Relaxed structures from a DFT study of a free-standing (101) film of 8 cation layers cut from polar orthorhombic (Pca21) ZrO2; polar axis c, with 3 HF taken up on each face per 37 Å² cell

They can include metastable forms, forms that only their symmetry keeps from distorting, and reference structures, such as a clean host or a free molecule. Many lattices were held, and may come from another functional. Learned potentials proposed many of the starting structures, and made any amorphous part.

A film (6 F, 6 H, 32 O and 16 Zr atoms), relaxed in r2SCAN+rVV10:
60
Lattice="5.0622 0 0 0 7.3253 0 0 0 32" pbc="T T F"
H 0.236 4.223 6.98
H 0.98 5.591 7.337
O 0.965 4.603 7.481
F 1.095 7.179 7.541
H 3.137 5.792 8.594
F 4.184 0.9 9.072
F 4.27 3.383 9.176
O 2.506 5.764 9.32
Zr 1.107 0.318 9.523
O 1.874 2.23 9.489
Zr 1.07 4.118 9.721
O 0.093 5.918 10.043
Zr 3.557 2.148 10.932
O 2.516 0.165 11.201
O 2.422 4.055 11.247
O 0.162 1.081 11.284
Zr 3.655 5.719 11.418
O 4.949 3.811 11.565
O 2.713 2.115 12.853
Zr 1.293 0.358 13.02
O 4.761 6.388 12.96
Zr 1.331 3.746 13.21
O 2.347 5.653 13.182
O 0.301 2.019 13.794
O 2.367 0.304 14.79
O 0.21 4.507 14.761
Zr 3.693 5.78 14.88
Zr 3.709 1.891 15.045
O 2.618 3.699 14.962
O 4.785 0.085 15.534
O 4.752 2.617 16.65
O 2.582 5.698 16.597
Zr 1.287 3.868 16.676
O 2.346 1.84 16.844
Zr 1.28 0.007 16.943
O 0.151 5.493 17.328
O 0.182 0.685 18.534
Zr 3.675 1.969 18.528
O 2.324 3.851 18.477
Zr 3.687 5.452 18.728
O 2.583 7.224 18.673
O 4.762 3.599 19.23
O 2.521 1.89 20.195
O 4.724 6.092 20.32
Zr 1.258 0.083 20.516
Zr 1.354 3.53 20.528
O 2.245 5.427 20.539
O 0.191 1.815 21.119
O 2.654 0.102 22.057
O 2.897 3.521 22.109
F 0.318 4.311 22.216
Zr 3.623 5.523 22.182
Zr 3.763 1.736 22.49
O 0.074 7.04 22.635
H 0.677 6.957 23.383
F 4.939 2.145 24.051
F 3.147 5.526 24.059
H 1.437 1.947 24.274
O 2.403 1.75 24.352
H 2.759 2.347 25.02

A film (6 F, 6 H, 32 O and 16 Zr atoms), relaxed in r2SCAN+rVV10:
60
Lattice="5.0622 0 0 0 7.3253 0 0 0 30.7" pbc="T T F"
H 2.378 1.81 6.987
O 2.633 0.906 7.255
H 3.624 0.894 7.32
F 1.772 3.57 7.272
F 0.089 0.676 7.407
H 3.241 5.798 7.882
O 2.658 5.853 8.65
F 4.47 3.102 8.779
Zr 1.292 0.271 8.944
Zr 1.312 4.055 9.119
O 0.193 5.759 9.103
O 1.948 2.108 9.643
O 4.572 0.639 10.08
Zr 3.895 5.937 10.619
Zr 3.794 2.359 10.738
O 2.574 4.285 10.816
O 2.096 7.058 10.914
O 0.029 4.008 10.997
O 2.585 2.102 12.401
O 4.629 6.458 12.425
O 0.051 1.906 12.569
Zr 1.315 3.801 12.646
Zr 1.35 0.243 12.752
O 2.075 5.595 13.26
O 4.591 4.096 13.776
Zr 3.874 2.116 14.277
Zr 3.872 5.895 14.395
O 2.603 0.433 14.477
O 0.072 0.265 14.648
O 2.055 3.214 14.606
O 4.587 2.658 16.096
O 2.604 5.607 16.056
O 0.072 5.439 16.225
Zr 1.341 7.303 16.308
Zr 1.343 3.755 16.425
O 2.062 1.776 16.926
O 4.605 0.277 17.44
Zr 3.883 5.63 17.951
Zr 3.848 2.072 18.056
O 2.583 3.966 18.132
O 0.054 3.771 18.302
O 2.098 6.74 18.278
O 2.563 1.864 19.707
O 4.629 6.142 19.789
O 0.045 1.589 19.885
Zr 1.265 3.516 19.964
Zr 1.367 7.262 20.084
O 2.045 5.234 20.621
O 4.482 3.767 21.058
O 2.728 0.115 21.6
Zr 3.847 1.82 21.582
Zr 3.826 5.604 21.759
F 1.943 2.772 21.923
O 0.131 0.02 22.053
H 0.714 0.076 22.82
F 2.624 5.195 23.296
F 4.309 2.303 23.429
O 0.105 4.966 23.446
H 1.096 4.978 23.382
H 4.913 4.062 23.713
